Relaxed structures: P63/mmc Ti(10-10) on F-43m SiC(110)

6 cells of Ti(10-10) on 6 of SiC(110), with [1-210] along [001]; the film is strained by −0.5% and −1.0% in the plane and +1.0% along its normal. The learned potential PET-MAD placed the film on the substrate, for up to three pairs of terminations. DFT then relaxed up to 6 Å on each side of the interface, with the rest of the substrate held and the rest of the film rigid, and the same atoms of each slab alone.

The interface (C72Si72Ti60), relaxed in r2SCAN+rVV10:
204
Lattice="0 8.7007 0 -9.2285 0 0 0 0 43.2" pbc="T T F"
C -6.155 1.129 6.918
C -3.079 1.129 6.918
C -0.002 1.129 6.918
C -6.155 5.479 6.918
C -3.079 5.479 6.918
C -0.002 5.479 6.918
Si -7.694 1.952 7.155
Si -4.618 1.952 7.155
Si -1.542 1.952 7.155
Si -7.694 6.303 7.155
Si -4.618 6.303 7.155
Si -1.542 6.303 7.155
Si -6.154 0.003 8.386
Si -3.077 0.003 8.386
Si -0.001 0.003 8.386
C -7.692 3.291 8.424
C -4.616 3.291 8.424
C -1.54 3.291 8.424
Si -6.154 4.353 8.386
Si -3.077 4.353 8.386
Si -0.001 4.353 8.386
C -7.692 7.641 8.424
C -4.616 7.641 8.424
C -1.54 7.641 8.424
C -6.154 1.085 9.969
C -3.078 1.085 9.969
C -0.002 1.085 9.969
Si -7.692 2.173 9.995
Si -4.616 2.173 9.995
Si -1.539 2.173 9.995
C -6.154 5.435 9.969
C -3.078 5.435 9.969
C -0.002 5.435 9.969
Si -7.692 6.523 9.995
Si -4.616 6.523 9.995
Si -1.539 6.523 9.995
Si -6.153 0.003 11.509
Si -3.077 0.003 11.509
Si -0.001 0.003 11.509
C -7.692 3.267 11.513
C -4.616 3.267 11.513
C -1.54 3.267 11.513
Si -6.153 4.353 11.509
Si -3.077 4.353 11.509
Si -0.001 4.353 11.509
C -7.692 7.617 11.513
C -4.616 7.617 11.513
C -1.54 7.617 11.513
C -6.152 1.088 13.048
C -3.076 1.088 13.048
C 0 1.088 13.048
Si -7.69 2.175 13.048
Si -4.614 2.175 13.048
Si -1.538 2.175 13.048
C -6.152 5.438 13.048
C -3.076 5.438 13.048
C 0 5.438 13.048
Si -7.69 6.526 13.048
Si -4.614 6.526 13.048
Si -1.538 6.526 13.048
Si -6.152 0 14.586
Si -3.076 0 14.586
Si 0 0 14.586
C -7.69 3.263 14.586
C -4.614 3.263 14.586
C -1.538 3.263 14.586
Si -6.152 4.35 14.586
Si -3.076 4.35 14.586
Si 0 4.35 14.586
C -7.69 7.613 14.586
C -4.614 7.613 14.586
C -1.538 7.613 14.586
C -6.152 1.088 16.124
C -3.076 1.088 16.124
C 0 1.088 16.124
Si -7.69 2.175 16.124
Si -4.614 2.175 16.124
Si -1.538 2.175 16.124
C -6.152 5.438 16.124
C -3.076 5.438 16.124
C 0 5.438 16.124
Si -7.69 6.526 16.124
Si -4.614 6.526 16.124
Si -1.538 6.526 16.124
Si -6.152 0 17.662
Si -3.076 0 17.662
Si 0 0 17.662
C -7.69 3.263 17.662
C -4.614 3.263 17.662
C -1.538 3.263 17.662
Si -6.152 4.35 17.662
Si -3.076 4.35 17.662
Si 0 4.35 17.662
C -7.69 7.613 17.662
C -4.614 7.613 17.662
C -1.538 7.613 17.662
C -6.152 1.086 19.199
C -3.076 1.093 19.178
C -0.001 1.085 19.199
Si -7.691 2.18 19.209
Si -4.615 2.181 19.203
Si -1.537 2.182 19.204
C -6.151 5.439 19.2
C -3.077 5.433 19.219
C -0.001 5.44 19.199
Si -7.69 6.521 19.205
Si -4.614 6.521 19.207
Si -1.539 6.521 19.207
Si -6.144 4.364 20.741
Si -0.008 4.365 20.741
Si -9.219 8.683 20.727
Si -6.162 8.683 20.727
Si -3.076 8.69 20.682
C -7.691 3.291 20.751
C -4.62 3.273 20.75
C -1.532 3.274 20.751
Si -3.076 4.362 20.782
C -7.69 7.582 20.765
C -4.611 7.603 20.757
C -1.541 7.603 20.757
C -3.076 1.138 22.143
C -9.195 1.085 22.226
C -6.186 1.085 22.226
Si -7.691 2.196 22.287
Si -4.637 2.169 22.278
Si -1.515 2.169 22.278
C -6.13 5.447 22.303
C -0.022 5.447 22.303
Si -7.69 6.486 22.325
Si -1.554 6.55 22.344
Si -4.599 6.55 22.344
C -3.077 5.437 22.378
Si -3.076 0.052 23.579
Si -9.07 0.048 23.794
Si -6.311 0.048 23.794
Si -9.221 4.243 23.775
Si -6.16 4.243 23.775
C -4.626 3.111 23.866
C -1.526 3.111 23.867
C -7.69 3.219 23.861
Si -3.076 4.263 23.92
C -7.69 7.481 23.914
C -4.613 7.746 23.886
C -1.539 7.746 23.886
Ti -4.815 1.168 25.329
Ti -1.337 1.168 25.329
Ti -5.706 6.523 25.269
Ti -0.446 6.522 25.267
Ti -7.69 2.003 25.716
Ti -3.075 7.739 25.802
Ti -4.805 3.818 25.873
Ti -1.348 3.818 25.873
Ti -7.691 4.509 25.994
Ti -7.691 8.21 26.208
Ti -3.077 5.599 26.492
Ti -3.077 1.657 27.074
Ti -5.219 8.297 27.747
Ti -0.934 8.296 27.749
Ti -5.696 2.3 27.851
Ti -0.457 2.3 27.851
Ti -5.427 5.467 27.949
Ti -0.727 5.468 27.948
Ti -7.691 6.773 28.619
Ti -3.077 3.983 28.703
Ti -7.69 0.742 28.87
Ti -7.691 3.923 28.861
Ti -3.077 6.846 28.981
Ti -3.076 1.144 29.202
Ti -5.383 0.987 30.52
Ti -0.769 0.987 30.52
Ti -5.383 3.887 30.52
Ti -0.769 3.887 30.52
Ti -5.383 6.787 30.52
Ti -0.769 6.787 30.52
Ti -7.688 2.443 31.421
Ti -3.074 2.443 31.421
Ti -7.688 5.344 31.421
Ti -3.074 5.344 31.421
Ti -7.688 8.244 31.421
Ti -3.074 8.244 31.421
Ti -5.388 2.433 33.074
Ti -0.774 2.433 33.074
Ti -5.388 5.333 33.074
Ti -0.774 5.333 33.074
Ti -5.388 8.234 33.074
Ti -0.774 8.234 33.074
Ti -7.697 0.99 33.954
Ti -3.083 0.99 33.954
Ti -7.697 3.891 33.954
Ti -3.083 3.891 33.954
Ti -7.697 6.791 33.954
Ti -3.083 6.791 33.954
Ti -5.387 0.969 35.518
Ti -0.773 0.969 35.518
Ti -5.387 3.87 35.518
Ti -0.773 3.87 35.518
Ti -5.387 6.77 35.518
Ti -0.773 6.77 35.518
Ti -7.697 2.43 36.368
Ti -3.083 2.43 36.368
Ti -7.697 5.33 36.368
Ti -3.083 5.33 36.368
Ti -7.697 8.23 36.368
Ti -3.083 8.23 36.368

The strained slab of P63/mmc Ti(10-10) alone (Ti60), relaxed in r2SCAN+rVV10:
60
Lattice="0 8.7007 0 -9.2285 0 0 0 0 24" pbc="T T F"
Ti -5.39 1.023 6.54
Ti -0.776 1.023 6.54
Ti -5.39 3.924 6.54
Ti -0.776 3.924 6.54
Ti -5.39 6.824 6.54
Ti -0.776 6.824 6.54
Ti -7.697 2.474 7.399
Ti -3.082 2.474 7.399
Ti -7.697 5.374 7.399
Ti -3.082 5.374 7.399
Ti -7.697 8.274 7.399
Ti -3.082 8.274 7.399
Ti -5.391 2.472 9.001
Ti -0.777 2.472 9.001
Ti -5.391 5.372 9.001
Ti -0.777 5.372 9.001
Ti -5.391 8.273 9.001
Ti -0.777 8.273 9.001
Ti -7.697 1.025 9.889
Ti -3.083 1.025 9.889
Ti -7.697 3.925 9.889
Ti -3.083 3.925 9.889
Ti -7.697 6.825 9.889
Ti -3.083 6.825 9.889
Ti -5.389 1.02 11.548
Ti -0.775 1.02 11.548
Ti -5.389 3.921 11.548
Ti -0.775 3.921 11.548
Ti -5.389 6.821 11.548
Ti -0.775 6.821 11.548
Ti -7.694 2.477 12.448
Ti -3.08 2.477 12.448
Ti -7.694 5.377 12.448
Ti -3.08 5.377 12.448
Ti -7.694 8.278 12.448
Ti -3.08 8.278 12.448
Ti -5.394 2.467 14.101
Ti -0.78 2.467 14.101
Ti -5.394 5.367 14.101
Ti -0.78 5.367 14.101
Ti -5.394 8.267 14.101
Ti -0.78 8.267 14.101
Ti -7.703 1.024 14.982
Ti -3.089 1.024 14.982
Ti -7.703 3.924 14.982
Ti -3.089 3.924 14.982
Ti -7.703 6.824 14.982
Ti -3.089 6.824 14.982
Ti -5.393 1.003 16.546
Ti -0.779 1.003 16.546
Ti -5.393 3.903 16.546
Ti -0.779 3.903 16.546
Ti -5.393 6.803 16.546
Ti -0.779 6.803 16.546
Ti -7.703 2.463 17.396
Ti -3.089 2.463 17.396
Ti -7.703 5.364 17.396
Ti -3.089 5.364 17.396
Ti -7.703 8.264 17.396
Ti -3.089 8.264 17.396
